Relaxed surfaces of LiBiS2 (Fd-3m)

Miller indices refer to the conventional cell with roughly a = 11.1 Å. A slab's termination, or an adsorbate's site, needn't be the most stable one. Unless it was free, the lattice is the bulk crystal's, which may come from another functional.

A (100) slab (8 Bi, 8 Li and 16 S atoms), relaxed in r2SCAN with the first 16 atoms held:
32
Lattice="7.8784 0 0 0 7.8784 0 0 0 22.8932" pbc="T T F"
S 0.054 0 10.015
S 3.885 0 10.015
Li 1.97 1.97 10.054
Bi 5.909 1.97 10.054
S 0.054 3.939 10.092
S 3.885 3.939 10.092
Li 1.97 5.909 10.054
Bi 5.909 5.909 10.054
Bi 0 0 12.839
Bi 3.939 0 12.839
S 1.97 2.024 12.801
Li 0 3.939 12.839
Li 3.939 3.939 12.839
S 1.97 5.854 12.801
S 5.909 2.024 12.878
S 5.909 5.854 12.878
S 5.909 1.877 7.354
Bi 0.112 3.939 7.414
Bi 3.827 3.939 7.414
S 5.909 6.001 7.354
Li 4.03 0 7.546
Li 7.787 0 7.546
S 1.97 1.987 7.487
S 1.97 5.892 7.487
Li 5.909 1.878 15.348
Li 5.909 6 15.348
S 0.017 3.939 15.407
S 3.922 3.939 15.407
S 4.032 0 15.54
S 7.786 0 15.54
Bi 1.97 2.082 15.479
Bi 1.97 5.797 15.479

A (210) slab (20 Bi, 20 Li and 40 S atoms), relaxed in r2SCAN with the first 32 atoms held:
80
Lattice="11.1418 0 0 -5.5709 12.4569 0 0 0 28.197" pbc="T T F"
S 2.747 2.44 12.247
Li 0 2.491 12.23
Bi 5.571 2.491 12.23
S 8.395 2.543 12.213
Bi -2.785 8.72 12.23
S 0.038 8.703 12.178
Li 2.785 8.72 12.23
S 5.532 8.737 12.282
S -0.038 4.966 13.424
Bi 2.785 4.983 13.476
S 5.609 5 13.527
Li 8.356 4.983 13.476
Bi 0 11.211 13.476
S 2.824 11.16 13.493
Li 5.571 11.211 13.476
S -2.824 11.263 13.458
S 0.038 1.228 14.67
Li 2.785 1.246 14.721
Bi 8.356 1.246 14.721
S -2.824 7.423 14.739
Bi 0 7.474 14.721
S 2.824 7.526 14.704
Li 5.571 7.474 14.721
S 5.532 1.263 14.773
S 8.318 3.789 15.95
S 5.532 9.948 15.915
Bi 0 3.737 15.967
S 2.824 3.685 15.984
Li 5.571 3.737 15.967
Bi -2.785 9.966 15.967
S 0.038 9.983 16.019
Li 2.785 9.966 15.967
Bi -0.048 5.13 7.332
S 2.876 5.145 7.324
S 8.347 5.035 7.359
Li 5.391 5.161 7.607
Bi -2.805 7.418 8.424
S 0.051 7.416 8.442
S 5.556 7.434 8.486
Li 2.691 7.326 8.613
Bi 2.727 3.808 9.522
S -0.014 3.851 9.552
S 5.686 3.75 9.669
Li 8.342 4.016 9.652
S -2.734 10.07 9.882
S 2.782 9.833 9.955
Bi 5.535 9.997 9.954
Li -0.077 10.011 10.071
Li 0.004 6.199 10.739
S -2.704 6.274 10.805
S 2.748 6.089 10.856
Bi 5.585 6.128 10.879
S -0.06 12.396 11.011
Bi 2.863 12.277 11.061
Li -2.753 12.307 11.237
S 5.55 12.369 11.173
S 5.55 6.316 17.024
Li -2.753 6.378 16.96
Bi 2.863 6.409 17.136
S -0.06 6.29 17.186
Bi 0.014 0.101 17.318
S 8.319 0.139 17.341
S -2.704 12.412 17.392
Li 5.575 0.03 17.458
Li -0.077 8.674 18.126
Bi 5.535 8.688 18.243
S 2.782 8.853 18.242
S -2.734 8.615 18.315
Li 2.771 2.212 18.545
S 0.115 2.478 18.528
S 5.557 2.378 18.645
Bi 8.298 2.42 18.675
Li 2.691 11.36 19.584
S 5.556 11.251 19.711
Bi -2.805 11.268 19.773
S 0.051 11.27 19.755
Li -0.18 1.067 20.59
S 2.776 1.194 20.838
Bi 5.523 1.098 20.865
S 8.447 1.084 20.873

A (110) slab (12 Bi, 12 Li and 24 S atoms), relaxed in r2SCAN with the first 24 atoms held:
48
Lattice="7.8784 0 0 0 11.1418 0 0 0 26.2776" pbc="T T F"
Li 0 0 11.169
Li 3.939 0 11.169
S 0.054 2.747 11.169
S 3.885 2.747 11.169
Bi 0 5.571 11.169
Bi 3.939 5.571 11.169
S 3.994 8.395 11.169
S 7.824 8.395 11.169
S 1.97 0.038 13.084
Li 1.97 2.785 13.139
Bi 5.909 2.785 13.139
Bi 1.97 8.356 13.139
Li 5.909 8.356 13.139
S 5.909 11.103 13.084
S 1.97 5.532 13.193
S 5.909 5.609 13.193
Bi 0 0 15.108
Bi 3.939 0 15.108
S 0.054 2.824 15.108
S 3.885 2.824 15.108
Li 0 5.571 15.108
Li 3.939 5.571 15.108
S 3.994 8.318 15.108
S 7.824 8.318 15.108
Bi 3.939 0 7.432
S 3.777 2.837 7.424
S 4.101 8.305 7.424
Li 3.939 5.571 7.66
S 2.095 0.007 9.188
Bi 5.689 2.771 9.166
S 2.009 5.526 9.201
S 5.87 5.616 9.201
Bi 2.19 8.37 9.166
S 5.783 11.135 9.188
Li 2.131 2.741 9.335
Li 5.747 8.401 9.335
Li 2.131 2.83 16.942
Li 5.747 8.312 16.942
S 2.009 0.045 17.077
Bi 5.689 2.8 17.112
S 2.095 5.564 17.089
S 5.783 5.578 17.089
Bi 2.19 8.342 17.112
S 5.87 11.096 17.077
Li 3.939 0 18.618
Bi 3.939 5.571 18.846
S 3.777 2.734 18.853
S 4.101 8.408 18.853
